Relaxed point defects in Na4Mg2SiAs4 (I-42m)

Each is one defect in a periodic cell, named by the atoms that it adds and removes. Nearby atoms may have rearranged, and its site needn't be the most stable one. Unless it was free, the lattice is the bulk crystal's, which may come from another functional.

One As vacancy (As19Mg10Na20Si5, charge +3), loosely relaxed in r2SCAN:
54
Lattice="-9.2511 -3.0837 6.7448 -9.2511 -3.0837 -6.7448 3.0837 -9.2511 6.7448" pbc="T T T"
As -10.07 -3.852 -5.23
Na -7.978 -7.84 -2.454
Na -10.553 -4.45 -2.194
As -11.044 -7.508 -1.463
As -7.49 -4.88 -1.376
As -13.852 -4.817 -1.329
Mg -15.381 -6.49 -0.153
Mg -6.46 -9.248 -0.128
Mg -9.257 -6.299 0.009
Si -12.373 -6.166 0.015
Mg -3.055 -6.179 0.034
Mg -6.065 -3.09 0.004
Si -6.135 -6.231 0.05
As -10.961 -4.836 1.388
As -4.79 -4.826 1.433
As -10.991 -10.946 1.481
As -7.502 -7.611 1.512
As -13.755 -7.518 1.513
Na -7.923 -4.381 2.104
Na -4.459 -7.736 2.333
Na -1.699 -4.571 2.334
Na -10.688 -7.871 2.41
Na -4.645 -1.646 2.432
Na -13.979 -10.714 2.458
Na -8.199 -10.419 2.506
Na -16.585 -8.158 2.479
Na -11.092 -4.939 4.295
Na -4.636 -4.854 4.266
Na -7.562 -7.536 4.438
Na -1.462 -7.544 4.388
Na -10.998 -10.978 4.467
Na -13.662 -7.552 4.492
Na -4.936 -11.076 4.748
As 1.644 -7.872 5.035
As -7.912 -4.446 5.035
As -4.405 -7.923 5.241
As -7.909 -10.592 5.36
As -1.588 -10.586 5.386
As -10.621 -7.779 5.405
As -14.033 -10.787 5.456
Si -9.39 -3.161 6.194
Si -3.049 -9.238 6.732
Mg -6.156 -9.128 6.741
Mg -9.292 -12.333 6.757
Si -9.256 -9.211 6.773
Mg 0.062 -9.134 6.818
Mg -3.14 -6.171 6.754
Mg -9.202 -6.043 6.793
As -4.447 -10.611 8.096
As -10.58 -10.602 8.211
As -7.894 -7.809 8.167
Na -7.468 -11.004 8.865
Na -10.761 -13.724 9.15
Na -4.442 -10.598 11.038

One As vacancy (As19Mg10Na20Si5, charge -1), relaxed in r2SCAN:
54
Lattice="-9.2511 -3.0837 6.7448 -9.2511 -3.0837 -6.7448 3.0837 -9.2511 6.7448" pbc="T T T"
As -10.325 -4.145 -5.223
Na -7.802 -8.017 -2.33
Na -10.492 -4.356 -2.243
As -11.096 -7.474 -1.482
As -7.493 -4.961 -1.425
As -13.843 -4.771 -1.415
Mg -6.039 -9.53 0.027
Mg -12.346 -9.24 0.033
Mg -9.283 -6.313 -0.017
Si -6.171 -6.327 0.036
Si -12.456 -6.154 -0.008
Mg -3.118 -6.17 0.031
Mg -6.213 -3.173 0.02
Mg -15.709 -5.696 0.328
As -7.532 -7.74 1.422
As -13.787 -7.512 1.436
As -10.992 -4.817 1.373
As -10.96 -10.979 1.46
As -4.894 -4.919 1.517
Na -14.045 -10.683 2.341
Na -16.658 -8.031 2.349
Na -7.903 -4.545 2.287
Na -1.705 -4.428 2.32
Na -4.415 -1.735 2.304
Na -8.05 -10.575 2.415
Na -10.74 -7.819 2.44
Na -4.375 -7.845 2.375
Na -4.551 -10.868 4.06
Na -11.034 -10.998 4.438
Na -13.729 -7.518 4.409
Na -7.543 -7.494 4.412
Na -1.373 -7.493 4.425
Na -10.854 -4.704 4.354
Na -4.948 -4.694 4.578
As 1.583 -7.86 5.082
As -7.837 -4.48 5.216
As -7.954 -10.563 5.308
As -4.372 -7.924 5.317
As -14.012 -10.762 5.377
As -10.691 -7.766 5.415
As -1.601 -10.721 5.494
Mg -9.343 -12.323 6.718
Mg -6.145 -9.264 6.681
Si -3.039 -9.294 6.765
Si -9.275 -9.181 6.762
Mg 0.11 -9.204 6.764
Mg -9.217 -6.036 6.771
As -10.612 -10.576 8.181
As -4.459 -10.643 8.151
As -7.858 -7.837 8.164
Na -7.573 -10.945 8.943
Na -10.735 -13.652 9.296
Na -4.489 -10.763 11.022
Si -6.079 -12.188 13.222

One As vacancy (As19Mg10Na20Si5, charge +2, atomic moments summing to 0.4 μB), relaxed in r2SCAN:
54
Lattice="-9.2511 -3.0837 6.7448 -9.2511 -3.0837 -6.7448 3.0837 -9.2511 6.7448" pbc="T T T"
As -10.26 -4.053 -5.21
Na -7.904 -7.945 -2.386
Na -10.553 -4.436 -2.214
As -11.062 -7.512 -1.45
As -7.478 -4.907 -1.399
As -13.826 -4.777 -1.375
Mg -6.263 -9.355 -0.107
Mg -15.494 -6.277 -0.108
Mg -9.244 -6.311 -0.008
Si -6.118 -6.256 0.029
Mg -3.053 -6.164 0.03
Si -12.394 -6.147 -0.006
Mg -6.082 -3.126 0.005
As -11.01 -10.946 1.444
As -10.95 -4.83 1.369
As -7.463 -7.668 1.455
As -13.808 -7.463 1.47
As -4.802 -4.845 1.46
Na -7.896 -4.435 2.175
Na -14.006 -10.709 2.419
Na -8.175 -10.483 2.423
Na -16.658 -8.146 2.432
Na -10.704 -7.853 2.391
Na -4.424 -7.699 2.363
Na -1.712 -4.501 2.356
Na -4.551 -1.653 2.389
Na -10.935 -4.793 4.318
Na -11.003 -10.957 4.433
Na -13.665 -7.547 4.439
Na -7.582 -7.537 4.396
Na -1.421 -7.517 4.433
Na -4.787 -4.795 4.358
Na -4.907 -11.058 4.718
As 1.657 -7.897 5.104
As -7.902 -4.477 5.116
As -7.931 -10.573 5.314
As -4.43 -7.927 5.254
As -13.99 -10.761 5.409
As -1.626 -10.616 5.369
As -10.631 -7.789 5.378
Mg -9.287 -12.312 6.737
Si -3.068 -9.253 6.722
Mg -6.189 -9.154 6.734
Mg -3.178 -6.157 6.75
Si -9.267 -9.209 6.764
Mg 0.064 -9.189 6.788
Mg -9.228 -6.061 6.787
As -4.465 -10.638 8.079
As -10.586 -10.598 8.22
As -7.911 -7.839 8.19
Na -7.518 -10.979 8.93
Na -10.698 -13.691 9.173
Na -4.47 -10.66 10.995
Si -6.144 -12.283 13.163

One As vacancy (As55Mg28Na56Si14, charge +1), relaxed in r2SCAN:
153
Lattice="0 -6.1674 -13.4896 -3.0837 15.4185 -6.7448 15.4185 -3.0837 6.7448" pbc="T T T"
Na -1.295 7.297 -17.85
Na -1.733 4.409 -15.795
Na 1.722 7.868 -15.808
Na -1.763 10.545 -15.625
As -1.306 1.252 -14.923
As 1.357 4.787 -14.924
As -1.35 7.508 -14.922
As 4.838 7.485 -14.945
Mg -0.019 -3.221 -13.575
Si 0.057 -0.096 -13.482
Mg 3.123 -0.027 -13.475
Si 6.181 -0.001 -13.476
Mg 0.003 3.038 -13.496
Mg 6.183 3.07 -13.484
Si 0.008 6.145 -13.477
Mg 3.101 6.146 -13.49
Si 6.203 6.139 -13.487
Mg 9.351 6.178 -13.481
Mg 0.037 9.217 -13.469
As -1.363 4.774 -12.064
As -1.364 10.949 -12.069
As 4.834 -1.353 -11.992
As 1.366 1.326 -12.049
As 7.532 1.352 -12.027
As 4.827 4.798 -12.042
As 11.264 5.098 -11.978
As 1.374 7.495 -12.032
As 7.548 7.498 -12.038
Na 4.466 1.719 -11.156
Na 1.717 4.439 -11.169
Na 7.854 4.46 -11.153
Na -1.72 7.872 -11.162
Na 4.467 7.863 -11.157
Na 4.681 -4.446 -11.093
Na 7.911 -1.721 -11.145
Na 1.744 -1.518 -11.076
Na 10.648 1.677 -11.143
Na 10.377 7.955 -11.1
Na 1.724 10.607 -11.133
Na 7.595 -4.822 -9.073
Na 10.988 -1.43 -9.055
Na 1.37 1.388 -9.066
Na 7.556 1.354 -9.074
Na -1.379 4.809 -9.101
Na 4.788 4.793 -9.074
Na 1.353 7.537 -9.071
Na -1.4 10.986 -9.095
Na 4.758 10.977 -9.059
Na 4.841 -1.362 -9.035
Na 10.981 4.811 -9.047
Na 7.479 7.512 -9.039
As -1.727 14.019 -8.342
As 4.436 -4.469 -8.198
As 10.629 -4.485 -8.193
As 1.719 -1.762 -8.188
As 7.919 -1.758 -8.185
As 4.453 1.723 -8.217
As 10.615 1.714 -8.194
As 1.741 4.448 -8.219
As 7.907 4.426 -8.192
As -1.757 7.933 -8.204
As 4.425 7.915 -8.181
As 10.6 7.884 -8.191
As 1.696 10.624 -8.177
Mg 6.182 -3.122 -6.754
Mg 3.108 -0.009 -6.781
Mg 0.001 3.111 -6.785
Si 3.094 3.081 -6.774
Mg 6.177 3.059 -6.752
Si 9.239 9.252 -6.753
Mg 9.271 -6.204 -6.746
Mg 12.388 -3.2 -6.736
Si 3.087 -3.107 -6.747
Si 9.277 -3.119 -6.746
Mg 9.278 -0.028 -6.747
Si 9.259 3.071 -6.738
Mg 12.334 3.07 -6.743
Mg 3.077 6.172 -6.747
Mg 9.252 6.16 -6.742
Mg 12.312 9.243 -6.735
Mg -0.022 9.261 -6.741
Si 3.062 9.269 -6.738
Mg 6.149 9.284 -6.738
Mg 2.992 12.377 -6.73
As 1.719 1.713 -5.372
As 14.162 -4.59 -5.284
As 7.907 -4.47 -5.3
As 10.669 -1.771 -5.325
As 4.458 -1.737 -5.333
As 7.904 1.698 -5.303
As 4.446 4.433 -5.319
As 10.612 4.436 -5.295
As 1.712 7.893 -5.296
As 7.879 7.895 -5.314
As -1.737 10.626 -5.288
As 4.408 10.657 -5.304
As 1.594 14.155 -5.283
Na 1.369 -1.363 -4.51
Na 10.908 -4.808 -4.386
Na 7.53 -1.386 -4.426
Na 13.715 -1.386 -4.419
Na 4.777 1.378 -4.389
Na 10.967 1.355 -4.409
Na 1.395 4.767 -4.397
Na 7.528 4.793 -4.423
Na -1.37 7.52 -4.42
Na 4.797 7.543 -4.423
Na 10.95 7.55 -4.374
Na 1.371 10.916 -4.379
Na 7.561 10.954 -4.373
Na 1.681 1.682 -2.473
Na 4.394 -1.714 -2.369
Na 10.63 -1.709 -2.363
Na 4.475 4.47 -2.362
Na 10.681 10.666 -2.394
Na 14.057 -4.466 -2.317
Na 7.893 1.737 -2.336
Na 10.615 4.446 -2.336
Na 1.737 7.873 -2.324
Na 7.895 7.883 -2.346
Na 4.465 10.601 -2.331
As 10.964 -4.822 -1.464
As 13.686 -1.36 -1.464
As 10.958 1.36 -1.46
As 7.431 -1.318 -1.443
As 4.69 1.432 -1.377
As 1.437 4.676 -1.379
As 7.532 4.812 -1.447
As 4.817 7.514 -1.443
As 10.957 7.597 -1.383
As 7.604 10.948 -1.391
Si 0.169 0.165 -0.163
Mg 2.959 -0.018 -0.082
Mg 12.303 -3.086 -0.031
Si 6.091 0.049 0.003
Mg 9.224 -0.007 -0.026
Si 12.323 0.004 -0.025
Mg 6.165 3.114 0.009
Mg 12.325 3.1 -0.023
Mg 9.254 6.168 0.011
Si 12.319 6.198 0.009
Mg 12.351 9.346 0.018
As 13.678 -4.799 1.418
As 10.957 -1.357 1.412
As 7.521 1.356 1.431
As 13.692 1.372 1.399
As 10.986 4.813 1.456
Na 14.04 -1.704 2.216
Na 7.892 -1.712 2.314
Na 10.647 1.699 2.314
Na 13.721 1.304 4.344
Na 10.984 -1.398 4.382
As 14.025 -1.742 5.136

One As vacancy (As55Mg28Na56Si14, atomic moments summing to 0.2 μB), relaxed in r2SCAN:
153
Lattice="0 -6.1674 -13.4896 -3.0837 15.4185 -6.7448 15.4185 -3.0837 6.7448" pbc="T T T"
Na -1.303 7.364 -17.877
Na -1.721 4.405 -15.802
Na 1.711 7.884 -15.811
As -1.3 1.232 -14.927
As 1.37 4.755 -14.912
As -1.336 7.484 -14.941
As 4.828 7.483 -14.936
Mg 0.064 -3.306 -13.526
Si 0.045 -0.135 -13.478
Mg 3.111 -0.043 -13.472
Si 6.18 0.007 -13.471
Mg 0.007 3.003 -13.489
Mg 6.175 3.069 -13.474
Si 0.009 6.123 -13.484
Mg 3.098 6.139 -13.486
Si 6.199 6.135 -13.486
Mg 9.326 6.186 -13.512
Mg -0.015 9.224 -13.484
Mg -3.067 12.266 -13.516
As -1.367 4.75 -12.071
As 4.842 -1.341 -11.999
As 1.348 1.282 -12.031
As 7.543 1.36 -12.025
As 4.828 4.8 -12.028
As 11.217 5.072 -12.012
As 1.359 7.493 -12.045
As 7.548 7.499 -12.047
As -1.349 10.952 -12.032
Na 4.458 1.72 -11.152
Na 10.642 1.71 -11.168
Na 1.727 4.425 -11.176
Na 7.911 4.459 -11.166
Na -1.717 7.863 -11.159
Na 4.465 7.862 -11.162
Na 4.613 -4.446 -11.068
Na 1.776 -1.66 -11.122
Na 7.879 -1.72 -11.142
Na 10.425 7.924 -11.126
Na 1.706 10.609 -11.142
Na 1.522 -4.748 -9.234
Na 7.578 -4.81 -9.074
Na 10.986 -1.421 -9.064
Na 1.379 1.329 -9.053
Na 7.55 1.37 -9.084
Na -1.382 4.781 -9.106
Na 4.802 4.797 -9.069
Na 11.053 4.866 -9.065
Na 1.368 7.531 -9.084
Na 7.5 7.507 -9.062
Na -1.388 10.994 -9.077
Na 4.753 10.965 -9.061
Na 4.826 -1.378 -9.041
As -1.686 14.027 -8.293
As 10.615 -4.481 -8.198
As 1.746 -1.758 -8.175
As 7.909 -1.746 -8.169
As 4.463 1.71 -8.2
As 10.613 1.721 -8.212
As 1.747 4.434 -8.226
As 7.91 4.428 -8.196
As -1.753 7.921 -8.199
As 4.435 7.897 -8.187
As 10.606 7.877 -8.209
As 1.711 10.6 -8.183
As 4.483 -4.48 -8.134
Mg 3.12 -0.021 -6.75
Mg 0.001 3.107 -6.787
Si 3.097 3.074 -6.771
Mg 12.34 3.062 -6.755
Mg 3.078 6.161 -6.75
Si 9.251 9.237 -6.759
Mg 9.27 -6.202 -6.749
Mg 12.382 -3.202 -6.746
Si 3.105 -3.108 -6.723
Mg 6.193 -3.104 -6.717
Si 9.276 -3.113 -6.744
Mg 9.278 -0.017 -6.748
Mg 6.183 3.064 -6.746
Si 9.267 3.076 -6.747
Mg 9.262 6.16 -6.744
Si 3.071 9.25 -6.74
Mg -0.019 9.254 -6.742
Mg 6.16 9.257 -6.738
Mg 3.01 12.358 -6.733
As 1.717 1.713 -5.37
As 14.129 -4.63 -5.312
As 7.919 -4.467 -5.287
As 10.67 -1.76 -5.332
As 4.46 -1.74 -5.28
As 7.913 1.713 -5.298
As 4.448 4.433 -5.318
As 10.626 4.435 -5.303
As 1.712 7.878 -5.299
As 7.894 7.886 -5.3
As -1.739 10.625 -5.295
As 4.42 10.63 -5.307
As 1.606 14.098 -5.297
Na 1.377 -1.41 -4.476
Na 10.918 -4.807 -4.393
Na 7.522 -1.377 -4.412
Na 13.703 -1.417 -4.421
Na 4.782 1.368 -4.374
Na 10.969 1.354 -4.406
Na 1.393 4.759 -4.387
Na 7.535 4.798 -4.41
Na -1.369 7.504 -4.417
Na 4.802 7.543 -4.411
Na 10.968 7.561 -4.364
Na 1.379 10.917 -4.375
Na 7.571 10.946 -4.388
Na 1.675 1.634 -2.472
Na 10.626 -1.728 -2.351
Na 4.465 4.463 -2.361
Na 10.689 10.695 -2.392
Na 14.068 -4.48 -2.329
Na 4.347 -1.645 -2.276
Na 7.861 1.736 -2.33
Na 10.612 4.454 -2.336
Na 1.726 7.843 -2.325
Na 7.897 7.891 -2.333
Na 4.468 10.597 -2.333
As 10.965 -4.835 -1.46
As 13.686 -1.365 -1.462
As 7.42 -1.313 -1.45
As 10.946 1.354 -1.457
As 4.671 1.423 -1.364
As 1.439 4.647 -1.375
As 7.523 4.814 -1.443
As 4.804 7.518 -1.433
As 10.951 7.596 -1.378
As 7.581 10.936 -1.403
Si 0.094 0.151 -0.229
Mg 12.316 -3.105 -0.037
Si 6.066 0.028 0.016
Mg 9.205 -0.013 -0.026
Si 12.316 -0.006 -0.025
Mg 6.144 3.102 0.011
Mg 12.322 3.089 -0.022
Mg 9.251 6.162 0.013
Si 12.316 6.192 0.009
Mg 12.356 9.347 0.007
Mg 2.863 0.176 0.101
As 13.709 -4.822 1.398
As 10.943 -1.377 1.393
As 7.503 1.348 1.434
As 13.687 1.358 1.406
As 10.982 4.804 1.452
Na 14.026 -1.725 2.207
Na 7.84 -1.695 2.333
Na 10.639 1.678 2.323
Na 10.985 -1.4 4.364
Na 13.743 1.266 4.387
As 13.955 -1.712 5.095
